Relaxed structures from a DFT study of interstitial Ru in Si (Fd-3m)

They can include metastable forms and reference structures, such as a clean host or a free molecule. Learned potentials proposed many of the starting structures, and made any amorphous part.

A periodic cell (RuSi256, net moment 2 μB), relaxed in HSE06:
257
Lattice="-10.8781 10.8781 10.8781 10.8781 -10.8781 10.8781 10.8781 10.8781 -10.8781" pbc="T T T"
Si 9.518 9.518 -9.518
Si 10.878 8.158 -8.158
Si 8.158 10.878 -8.159
Si 9.518 6.799 -6.798
Si 6.798 9.519 -6.799
Si 5.438 5.439 -5.438
Si 10.879 5.439 -5.44
Si 16.316 5.437 -5.44
Si 8.158 8.159 -5.438
Si 5.437 10.877 -5.439
Si 8.154 13.594 -5.439
Si 4.078 4.079 -4.079
Si 9.518 4.08 -4.081
Si 6.797 6.8 -4.078
Si 12.239 6.798 -4.081
Si 4.079 9.519 -4.078
Si 9.518 9.519 -4.079
Si 6.796 12.236 -4.079
Si 4.079 14.958 -4.079
Si 10.875 2.722 -2.717
Si 16.313 2.731 -2.708
Si 2.72 5.44 -2.719
Si 8.158 5.439 -2.721
Si 13.598 5.439 -2.72
Si 5.438 8.159 -2.718
Si 10.881 8.159 -2.723
Si 2.72 10.878 -2.718
Si 8.157 10.878 -2.719
Si 5.438 13.597 -2.719
Si 4.078 1.36 -1.36
Si 9.517 1.358 -1.359
Si 1.361 4.079 -1.36
Si 6.8 4.073 -1.366
Si 12.239 4.08 -1.359
Si 4.077 6.801 -1.357
Si 9.524 6.797 -1.366
Si 1.362 9.517 -1.357
Si 6.796 9.52 -1.357
Si 4.08 12.236 -1.357
Si 0.003 0 0.004
Si 5.438 0.001 0
Si 10.879 -0.001 0
Si 16.316 -0.001 -0.002
Si 2.72 2.72 0.001
Si 8.158 2.718 0
Si 13.598 2.719 0
Si 5.435 5.428 -0.011
Si 10.88 5.439 0
Si 2.716 8.156 0.009
Si 8.169 8.162 -0.011
Si 5.441 10.881 0.009
Si 2.722 13.609 -0.011
Si -0.001 16.319 0
Si 6.831 6.766 1.327
Si 1.327 12.271 1.328
Si 4.079 -1.36 1.36
Si 9.518 -1.359 1.36
Si 14.957 -1.36 1.359
Si 1.361 1.36 1.362
Si 6.797 1.361 1.361
Si 12.239 1.358 1.36
Si 17.675 1.359 1.359
Si -1.361 4.079 1.362
Si 4.077 4.082 1.362
Si 9.524 4.073 1.358
Si 14.956 4.079 1.36
Si 1.355 6.795 1.356
Si 12.236 6.8 1.361
Si -1.358 9.517 1.362
Si 4.079 9.519 1.356
Si 9.516 9.52 1.362
Si 6.802 12.242 1.356
Si 4.08 14.955 1.362
Si 1.36 17.676 1.361
Si 5.437 -2.72 2.721
Si 10.878 -2.719 2.719
Si 16.316 -2.718 2.72
Si 2.72 0 2.721
Si 8.158 0.001 2.72
Si 13.598 -0.001 2.72
Si 0.001 2.72 2.721
Si 5.438 2.721 2.721
Si 10.881 2.716 2.72
Si 16.316 2.72 2.719
Si -2.72 5.44 2.721
Si 2.716 5.448 2.717
Si 8.169 5.428 2.723
Si 13.597 5.439 2.72
Si 5.487 8.11 2.671
Si 0.008 8.156 2.717
Si 10.876 8.159 2.721
Si -2.718 10.878 2.721
Si 2.67 10.927 2.671
Si 8.149 10.881 2.717
Si -0.012 13.609 2.723
Si 5.441 13.589 2.717
Si 2.72 16.316 2.721
Si 4.079 -4.08 4.08
Si 9.518 -4.079 4.079
Si 14.957 -4.079 4.08
Si 1.359 -1.36 4.08
Si 6.798 -1.36 4.08
Si 12.237 -1.36 4.08
Si -1.36 1.36 4.079
Si 4.079 1.361 4.08
Si 9.518 1.36 4.08
Si 14.957 1.36 4.08
Si -4.08 4.079 4.079
Si 1.362 4.082 4.078
Si 6.796 4.082 4.081
Si 12.237 4.079 4.08
Si -1.358 6.801 4.078
Si 4.079 6.795 4.08
Si 9.516 6.801 4.081
Si -4.079 9.519 4.08
Si 1.355 9.519 4.08
Ru 4.079 9.519 4.08
Si 6.802 9.518 4.08
Si -1.358 12.236 4.081
Si 4.079 12.242 4.08
Si 9.516 12.236 4.078
Si -4.08 14.958 4.08
Si 1.362 14.955 4.081
Si 6.796 14.955 4.078
Si 10.882 -5.435 5.439
Si 2.72 -2.72 5.438
Si 8.158 -2.72 5.439
Si 13.598 -2.718 5.439
Si 0 0.001 5.439
Si 5.437 0 5.438
Si 10.878 0 5.44
Si 2.72 2.721 5.439
Si 8.157 2.72 5.439
Si 13.597 2.72 5.44
Si -5.439 5.439 5.439
Si -0.012 5.428 5.436
Si 5.441 5.448 5.442
Si 10.877 5.44 5.439
Si -2.718 8.16 5.439
Si 8.149 8.156 5.442
Si -5.44 10.877 5.438
Si 0.008 10.881 5.442
Si 10.876 10.878 5.439
Si -2.72 13.597 5.439
Si 2.716 13.589 5.442
Si 2.67 8.11 5.488
Si 5.487 10.927 5.488
Si 9.525 -6.792 6.801
Si 6.797 -4.08 6.798
Si 12.239 -4.077 6.8
Si 4.079 -1.36 6.799
Si 9.518 -1.36 6.799
Si 1.36 1.361 6.798
Si 6.796 1.36 6.797
Si 12.238 1.359 6.8
Si -1.367 4.073 6.801
Si 4.08 4.082 6.797
Si 9.518 4.079 6.798
Si -4.079 6.8 6.798
Si 1.327 6.766 6.832
Si 6.802 6.795 6.803
Si 12.237 6.801 6.797
Si -6.799 9.519 6.799
Si -1.358 9.52 6.797
Si 4.079 9.519 6.803
Si 9.516 9.517 6.797
Si -4.079 12.236 6.797
Si 1.355 12.242 6.803
Si 6.831 12.271 6.832
Si 4.077 14.955 6.797
Si 10.88 -8.158 8.159
Si 8.158 -5.437 8.159
Si 5.438 -2.72 8.159
Si 10.879 -2.719 8.159
Si 2.719 0.001 8.159
Si 8.154 0 8.155
Si -0.001 2.718 8.159
Si 5.438 2.72 8.158
Si 10.877 2.72 8.157
Si -2.722 5.439 8.159
Si 2.722 5.428 8.17
Si 8.161 5.436 8.162
Si 13.597 5.443 8.155
Si -5.439 8.159 8.159
Si -0.012 8.162 8.17
Si 5.441 8.156 8.15
Si 10.877 8.159 8.158
Si -8.16 10.878 8.159
Si -2.72 10.878 8.158
Si 2.716 10.881 8.15
Si 8.169 10.875 8.17
Si -5.44 13.594 8.155
Si 9.524 -9.516 9.525
Si 6.8 -6.792 9.525
Si 4.078 -4.079 9.519
Si 9.518 -4.078 9.518
Si 1.359 -1.359 9.519
Si 6.798 -1.36 9.519
Si -1.36 1.358 9.518
Si 4.079 1.36 9.519
Si 9.511 1.362 9.512
Si -4.081 4.08 9.518
Si 1.357 4.073 9.525
Si 6.797 4.079 9.519
Si 12.236 4.086 9.512
Si -6.799 6.799 9.519
Si -1.367 6.797 9.525
Si 4.08 6.801 9.516
Si 9.518 6.8 9.519
Si -9.519 9.518 9.519
Si -4.08 9.519 9.519
Si 1.362 9.52 9.516
Si 6.796 9.517 9.516
Si 4.077 12.236 9.517
Si 8.158 -8.158 10.88
Si 5.438 -5.435 10.882
Si 10.875 -5.442 10.876
Si 2.718 -2.719 10.878
Si 8.159 -2.719 10.88
Si -0.001 -0.001 10.879
Si 5.439 0 10.878
Si 10.867 -0.003 10.867
Si -2.717 2.722 10.876
Si 2.719 2.716 10.882
Si 8.156 2.72 10.878
Si -5.44 5.439 10.879
Si -0.001 5.439 10.88
Si 5.438 5.44 10.878
Si -8.159 8.158 10.878
Si -2.724 8.159 10.882
Si 2.72 8.16 10.877
Si 8.157 8.159 10.878
Si 6.799 -4.077 12.24
Si 4.079 -1.36 12.238
Si 1.359 1.358 12.24
Si 6.799 1.359 12.239
Si -1.36 4.08 12.24
Si 4.079 4.079 12.238
Si 9.511 4.086 12.236
Si -4.082 6.799 12.24
Si 1.36 6.8 12.237
Si 6.796 6.801 12.238
Si 5.439 -2.718 13.599
Si 2.719 -0.001 13.599
Si -0.001 2.719 13.599
Si 5.439 2.72 13.598
Si -2.721 5.439 13.599
Si 2.719 5.439 13.597
Si 8.154 5.443 13.598
Si 4.079 -4.079 14.958
Si 1.359 -1.36 14.958
Si 4.079 1.36 14.958
Si 1.359 4.079 14.957
Si 2.719 -2.718 16.316
Si -2.709 2.731 16.314
Si 2.718 2.72 16.317
Si 1.358 1.359 17.676

A periodic cell (RuSi256, charge -1, net moment 1 μB), relaxed in HSE06:
257
Lattice="-10.8781 10.8781 10.8781 10.8781 -10.8781 10.8781 10.8781 10.8781 -10.8781" pbc="T T T"
Si 9.518 9.518 -9.518
Si 10.88 8.16 -8.157
Si 8.158 10.878 -8.158
Si 9.518 6.799 -6.799
Si 6.796 9.52 -6.797
Si 6.797 14.957 -6.799
Si 5.438 5.439 -5.44
Si 10.878 5.439 -5.438
Si 8.158 8.159 -5.439
Si 9.517 4.079 -4.078
Si 14.962 4.084 -4.083
Si 6.797 6.799 -4.079
Si 12.24 6.801 -4.082
Si 9.519 9.52 -4.08
Si 6.796 12.237 -4.08
Si 5.442 2.716 -2.717
Si 10.877 2.718 -2.717
Si 16.32 2.722 -2.723
Si 2.728 5.432 -2.719
Si 8.157 5.439 -2.719
Si 13.6 5.44 -2.721
Si 5.435 8.16 -2.721
Si 10.88 8.161 -2.721
Si 8.158 10.878 -2.72
Si 5.436 13.595 -2.721
Si 4.084 1.356 -1.354
Si 9.518 1.36 -1.355
Si 1.362 4.077 -1.358
Si 6.802 4.077 -1.357
Si 12.241 4.08 -1.362
Si 4.082 6.797 -1.358
Si 9.519 6.802 -1.363
Si 6.797 9.518 -1.36
Si 4.075 12.235 -1.362
Si 6.796 14.954 -1.363
Si 4.075 17.676 -1.362
Si 1.368 9.517 -1.349
Si 0 0.001 0
Si 5.446 0.002 0.011
Si 10.87 -0.002 0.011
Si 16.316 -0.001 0
Si 2.722 2.718 0.002
Si 8.157 2.716 0.006
Si 13.606 2.72 -0.006
Si 0.002 5.434 0.006
Si 5.441 5.438 0.001
Si 10.88 5.445 -0.005
Si 2.728 8.158 0.007
Si 8.157 8.158 0
Si 5.438 10.879 0
Si 2.716 13.596 -0.001
Si 5.435 16.312 -0.005
Si 2.71 19.036 -0.006
Si 12.246 1.361 1.35
Si 9.504 -1.353 1.38
Si 14.953 -1.357 1.362
Si 1.362 1.357 1.362
Si 6.812 1.353 1.381
Si 17.675 1.36 1.361
Si -1.359 4.076 1.364
Si 4.082 4.077 1.362
Si 9.518 4.089 1.351
Si 14.96 4.081 1.358
Si 1.362 6.798 1.362
Si 6.802 6.796 1.362
Si 12.241 6.801 1.359
Si 4.084 9.517 1.365
Si 9.517 9.517 1.36
Si 1.353 12.234 1.355
Si 6.798 12.239 1.36
Si 4.075 14.955 1.359
Si 1.355 17.675 1.358
Si 16.314 -2.717 2.722
Si 2.727 0.003 2.723
Si 13.589 -0.003 2.723
Si 0.002 2.717 2.722
Si 5.446 2.721 2.718
Si 10.905 2.746 2.693
Si 16.314 2.718 2.721
Si -2.721 5.439 2.719
Si 2.722 5.438 2.721
Si 8.157 5.433 2.723
Si 13.606 5.446 2.719
Si -0.001 8.16 2.717
Si 5.442 8.156 2.723
Si 10.877 8.156 2.721
Si 2.717 10.879 2.718
Si 8.158 10.878 2.721
Si -0.004 13.594 2.717
Si 5.439 13.6 2.721
Si -2.719 16.317 2.719
Si 2.71 16.311 2.719
Si 8.158 0 2.751
Si 6.739 -1.407 4.032
Si 9.577 1.407 4.032
Si 9.504 -4.059 4.087
Si 14.953 -4.077 4.082
Si 1.365 -1.359 4.08
Si 12.218 -1.36 4.079
Si -1.359 1.358 4.081
Si 4.097 1.36 4.079
Si 14.951 1.359 4.08
Si 1.362 4.077 4.082
Si 6.812 4.059 4.087
Si 12.246 4.089 4.078
Si -1.361 6.799 4.079
Si 4.084 6.794 4.083
Si 9.518 6.794 4.079
Si -4.079 9.521 4.078
Si 1.36 9.517 4.079
Si 6.799 9.517 4.082
Si -1.362 12.236 4.078
Si 4.078 12.238 4.078
Si -4.08 14.957 4.079
Si 1.353 14.952 4.078
Si 4.069 17.667 4.078
Si 5.446 -5.428 5.441
Si 10.87 -5.428 5.437
Si 2.727 -2.717 5.442
Si 8.158 -2.688 5.439
Si 13.589 -2.716 5.437
Si 0.003 0 5.439
Si 5.443 0 5.439
Ru 8.158 0 5.439
Si 10.872 0 5.439
Si 16.313 0 5.439
Si -2.72 2.719 5.439
Si 2.727 2.716 5.437
Si 8.158 2.688 5.439
Si 13.589 2.716 5.442
Si -5.44 5.439 5.44
Si 0 5.439 5.438
Si 5.446 5.428 5.437
Si 10.87 5.428 5.441
Si -2.72 8.16 5.439
Si 2.72 8.156 5.439
Si 8.158 8.155 5.439
Si 13.595 8.156 5.44
Si -5.441 10.878 5.439
Si 0 10.878 5.439
Si 5.438 10.878 5.439
Si -2.72 13.597 5.439
Si 2.72 13.6 5.44
Si 9.518 -6.794 6.799
Si 6.812 -4.059 6.792
Si 12.246 -4.089 6.8
Si 4.097 -1.36 6.799
Si 9.577 -1.407 6.846
Si 14.951 -1.359 6.798
Si 1.365 1.359 6.798
Si 6.739 1.407 6.847
Si 12.218 1.36 6.799
Si -1.36 4.079 6.799
Si 4.069 4.089 6.8
Si 9.504 4.059 6.792
Si 14.953 4.077 6.796
Si -4.08 6.799 6.8
Si 1.353 6.804 6.8
Si 6.798 6.794 6.799
Si 12.231 6.794 6.795
Si -6.801 9.517 6.8
Si -1.362 9.521 6.8
Si 4.078 9.518 6.8
Si 9.516 9.517 6.797
Si -4.079 12.236 6.801
Si 1.36 12.239 6.8
Si 6.799 12.239 6.797
Si -6.794 14.952 6.8
Si 8.158 0 8.127
Si 10.877 -8.156 8.158
Si 8.157 -5.433 8.156
Si 5.446 -2.721 8.161
Si 10.905 -2.746 8.185
Si 2.727 -0.003 8.156
Si 13.589 0.003 8.156
Si 0.002 2.718 8.157
Si 5.411 2.746 8.185
Si 10.87 2.721 8.161
Si -2.719 5.439 8.159
Si 2.71 5.446 8.159
Si 8.159 5.433 8.156
Si 13.594 5.438 8.157
Si -5.439 8.16 8.161
Si -0.004 8.162 8.161
Si 5.439 8.156 8.158
Si 10.874 8.156 8.156
Si -8.158 10.879 8.161
Si -2.72 10.878 8.163
Si 2.717 10.877 8.161
Si 8.158 10.878 8.158
Si 9.517 -9.517 9.518
Si 6.802 -6.796 9.516
Si 4.082 -4.077 9.517
Si 9.518 -4.089 9.528
Si 1.362 -1.357 9.516
Si 6.812 -1.353 9.498
Si -1.36 1.36 9.518
Si 4.069 1.361 9.529
Si 9.504 1.353 9.498
Si 1.355 4.081 9.52
Si 6.797 4.089 9.528
Si 12.233 4.077 9.517
Si -1.364 6.801 9.521
Si 4.075 6.801 9.52
Si 9.514 6.796 9.516
Si -4.081 9.518 9.523
Si 1.353 9.522 9.524
Si 6.798 9.517 9.518
Si 12.231 9.517 9.513
Si 4.084 12.239 9.513
Si 8.157 -8.158 10.879
Si 5.441 -5.438 10.877
Si 2.722 -2.718 10.877
Si 8.157 -2.717 10.872
Si 0 -0.001 10.879
Si 5.446 -0.002 10.867
Si 10.87 0.002 10.867
Si -2.719 2.72 10.878
Si 2.71 2.72 10.885
Si 8.159 2.717 10.872
Si -0.003 5.44 10.879
Si 5.435 5.445 10.884
Si 10.875 5.438 10.877
Si -2.72 8.162 10.884
Si 2.716 8.16 10.88
Si 8.159 8.158 10.879
Si 6.802 -4.077 12.235
Si 4.084 -1.356 12.233
Si 9.518 -1.36 12.233
Si 1.353 1.361 12.244
Si 6.798 1.36 12.233
Si -1.364 4.082 12.241
Si 4.075 4.08 12.241
Si 9.514 4.077 12.235
Si -4.081 6.789 12.229
Si 1.355 6.801 12.24
Si 6.796 6.802 12.242
Si -6.809 9.517 12.228
Si 5.442 -2.716 13.596
Si 2.72 -0.001 13.596
Si 8.158 0 13.594
Si -0.004 2.722 13.601
Si 5.439 2.718 13.595
Si -2.72 5.445 13.601
Si 2.716 5.44 13.6
Si -5.468 8.132 13.572
Si -0.009 8.157 13.596
Si 4.084 -4.074 14.957
Si 1.36 -1.36 14.956
Si -1.362 1.361 14.96
Si 4.078 1.361 14.957
Si -4.081 4.084 14.958
Si 1.353 4.084 14.961
Si 0 0 16.317
Si -2.72 2.723 16.317
Si 2.717 2.722 16.317
Si 1.36 1.36 17.678

A periodic cell (RuSi256, charge +1, net moment 1 μB), relaxed in DD-r2SCAN (8.5% exact exchange):
257
Lattice="-10.8755 10.8755 10.8755 10.8755 -10.8755 10.8755 10.8755 10.8755 -10.8755" pbc="T T T"
Si 9.519 9.516 -9.512
Si 10.878 8.155 -8.154
Si 8.159 10.877 -8.155
Si 6.799 9.516 -6.797
Si 8.159 8.155 -5.439
Si 8.154 13.592 -5.439
Si 9.516 4.078 -4.078
Si 6.798 6.796 -4.081
Si 12.238 6.796 -4.08
Si 9.519 9.516 -4.081
Si 6.795 12.234 -4.081
Si 10.868 2.726 -2.707
Si 16.306 2.73 -2.702
Si 8.156 5.438 -2.721
Si 13.594 5.434 -2.721
Si 5.437 8.157 -2.725
Si 10.879 8.157 -2.723
Si 8.158 10.876 -2.724
Si 5.437 13.596 -2.724
Si 4.078 1.361 -1.358
Si 9.514 1.357 -1.355
Si 1.362 4.077 -1.363
Si 6.8 4.071 -1.367
Si 12.237 4.08 -1.355
Si 4.079 6.797 -1.368
Si 9.523 6.794 -1.367
Si 14.953 6.795 -1.36
Si 6.797 9.515 -1.368
Si 12.232 9.516 -1.358
Si 4.077 12.236 -1.368
Si 4.078 17.671 -1.358
Si 14.954 1.36 -1.349
Si 0.003 -0.001 0.005
Si 5.438 0.001 0
Si 10.873 0 0.006
Si 16.313 0 0.008
Si 2.718 2.723 0.003
Si 8.154 2.717 0.002
Si 13.593 2.721 0.006
Si 5.431 5.426 -0.016
Si 10.877 5.439 0.002
Si 2.71 8.149 -0.012
Si 8.167 8.163 -0.016
Si 13.592 8.156 0
Si 5.445 10.883 -0.012
Si 10.871 10.876 0.003
Si 2.725 13.606 -0.016
Si 0.001 16.316 0.002
Si 5.437 16.31 0.003
Si 2.718 19.031 0
Si 1.353 6.792 1.338
Si 6.833 6.761 1.322
Si 4.078 9.516 1.326
Si 6.802 12.241 1.338
Si 1.322 12.271 1.322
Si 4.078 -1.359 1.358
Si 9.512 -1.36 1.364
Si 14.953 -1.359 1.365
Si 1.362 1.361 1.362
Si 6.794 1.361 1.362
Si 12.236 1.358 1.363
Si 17.673 1.36 1.364
Si -1.36 4.079 1.36
Si 4.079 4.084 1.364
Si 9.523 4.071 1.356
Si 14.953 4.081 1.364
Si 12.232 6.8 1.362
Si -1.354 9.518 1.364
Si 9.509 9.514 1.364
Si 4.076 14.948 1.364
Si 1.361 17.671 1.362
Si 5.478 8.116 2.646
Si 2.677 10.917 2.646
Si 5.435 -2.719 2.719
Si 10.871 -2.721 2.721
Si 16.312 -2.719 2.722
Si 2.721 0 2.719
Si 8.153 0.001 2.721
Si 13.594 0 2.722
Si 0.004 2.724 2.717
Si 5.435 2.722 2.722
Si 10.877 2.717 2.721
Si 16.314 2.722 2.721
Si -2.715 5.442 2.717
Si 8.168 5.426 2.722
Si 13.592 5.441 2.721
Si 2.71 5.458 2.708
Si 0.019 8.149 2.708
Si 10.872 8.159 2.722
Si -2.716 10.873 2.722
Si 8.136 10.883 2.708
Si -0.013 13.606 2.722
Si 5.445 13.575 2.708
Si -2.722 16.315 2.721
Si 2.72 16.31 2.722
Si 4.078 -4.079 4.079
Si 1.362 -1.359 4.079
Si 6.793 -1.359 4.079
Si 12.232 -1.359 4.079
Si -1.356 1.363 4.079
Si 4.078 1.36 4.079
Si 9.511 1.363 4.078
Si 14.953 1.362 4.079
Si -4.076 4.083 4.079
Si 1.364 4.086 4.078
Si 6.791 4.086 4.079
Si 12.231 4.083 4.078
Si -1.352 6.803 4.078
Si 4.078 6.81 4.079
Si 9.508 6.803 4.079
Si -4.079 9.516 4.079
Si 1.372 9.516 4.079
Ru 4.078 9.516 4.079
Si 6.784 9.516 4.079
Si -1.352 12.229 4.079
Si 4.078 12.222 4.079
Si 9.508 12.229 4.078
Si -4.076 14.949 4.078
Si 1.364 14.946 4.079
Si 6.791 14.946 4.078
Si -1.356 17.669 4.078
Si 10.877 -5.436 5.436
Si 2.721 -2.719 5.439
Si 8.152 -2.72 5.436
Si 13.594 -2.719 5.436
Si 0.003 0.001 5.436
Si 5.435 0 5.439
Si 10.871 0.002 5.437
Si 16.312 0 5.436
Si 2.72 2.722 5.435
Si 8.151 2.724 5.44
Si 13.592 2.722 5.437
Si -5.437 5.441 5.436
Si -0.013 5.426 5.436
Si 10.87 5.442 5.44
Si 5.445 5.458 5.45
Si 8.136 8.149 5.45
Si -2.716 8.159 5.435
Si -5.438 10.873 5.439
Si 0.019 10.883 5.45
Si 10.872 10.873 5.435
Si -2.715 13.59 5.44
Si 2.71 13.575 5.45
Si -5.437 16.31 5.437
Si 0.004 16.309 5.44
Si 5.435 16.31 5.435
Si 2.677 8.116 5.511
Si 5.478 10.917 5.511
Si 9.523 -6.79 6.802
Si 6.794 -4.08 6.796
Si 12.236 -4.077 6.794
Si 4.078 -1.359 6.8
Si 9.512 -1.359 6.794
Si 14.953 -1.359 6.793
Si 1.361 1.361 6.796
Si 6.793 1.361 6.796
Si 12.233 1.36 6.794
Si -1.367 4.071 6.802
Si 4.076 4.084 6.793
Si 9.515 4.079 6.798
Si 14.953 4.081 6.794
Si -4.077 6.8 6.796
Si 1.322 6.761 6.836
Si 6.802 6.792 6.82
Si 12.233 6.801 6.796
Si -6.798 9.516 6.8
Si -1.354 9.514 6.793
Si 4.078 9.516 6.832
Si 9.509 9.518 6.793
Si -4.078 12.231 6.796
Si 1.353 12.241 6.82
Si 6.833 12.271 6.836
Si 4.079 14.948 6.793
Si 8.154 -5.436 8.156
Si 13.593 -5.44 8.151
Si 5.438 -2.72 8.158
Si 10.873 -2.719 8.151
Si 2.718 0.001 8.158
Si 8.152 -0.001 8.153
Si 13.594 0 8.15
Si 0.001 2.717 8.156
Si 5.437 2.723 8.155
Si 10.875 2.719 8.154
Si -2.722 5.439 8.156
Si 2.725 5.426 8.174
Si 8.163 5.431 8.169
Si 13.594 5.442 8.153
Si 5.445 8.149 8.169
Si -5.437 8.156 8.158
Si -0.012 8.163 8.174
Si 10.871 8.157 8.155
Si -8.159 10.876 8.158
Si -2.716 10.876 8.155
Si 2.71 10.883 8.169
Si 8.167 10.869 8.174
Si -5.439 13.59 8.153
Si 9.523 -9.512 9.524
Si 6.8 -6.79 9.524
Si 9.514 -4.075 9.513
Si 6.798 -1.359 9.518
Si 12.234 -1.358 9.507
Si -1.359 1.356 9.513
Si 4.078 1.361 9.516
Si 9.508 1.363 9.509
Si -4.082 4.08 9.513
Si 1.355 4.071 9.524
Si 6.794 4.077 9.52
Si 12.231 4.086 9.509
Si -1.368 6.794 9.524
Si 4.077 6.797 9.526
Si 9.517 6.8 9.52
Si -4.077 9.516 9.516
Si 1.358 9.515 9.526
Si 6.797 9.517 9.526
Si 12.232 9.516 9.516
Si 8.156 -8.157 10.879
Si 5.436 -5.434 10.88
Si 10.868 -5.445 10.864
Si 8.16 -2.719 10.878
Si 5.438 0 10.875
Si 10.863 -0.006 10.86
Si -2.712 2.726 10.864
Si 2.719 2.715 10.88
Si 8.154 2.717 10.877
Si 0 5.438 10.879
Si 5.437 5.436 10.882
Si -2.724 8.157 10.88
Si 2.718 8.157 10.883
Si 8.158 8.156 10.882
Si 6.798 -4.075 12.238
Si 4.078 -1.359 12.233
Si 1.357 1.356 12.238
Si 6.799 1.357 12.237
Si -1.36 4.078 12.235
Si 4.077 4.075 12.239
Si 9.508 4.086 12.232
Si -4.083 6.796 12.238
Si 1.358 6.796 12.239
Si 6.795 6.799 12.239
Si 5.437 -2.717 13.595
Si 2.718 -0.002 13.595
Si -0.005 2.714 13.593
Si 5.439 2.715 13.597
Si -2.724 5.433 13.593
Si 2.717 5.434 13.596
Si 4.078 -4.075 14.954
Si 1.358 -1.359 14.954
Si 4.078 1.356 14.954
Si 1.355 4.074 14.955
Si -1.365 6.794 14.955
Si 4.078 6.795 14.954
Si 2.718 -2.717 16.314
Si -2.707 2.731 16.311
Si 2.717 2.715 16.312
Si 1.357 1.357 17.671
Si 4.078 4.075 17.67
Si 0.002 2.717 19.031
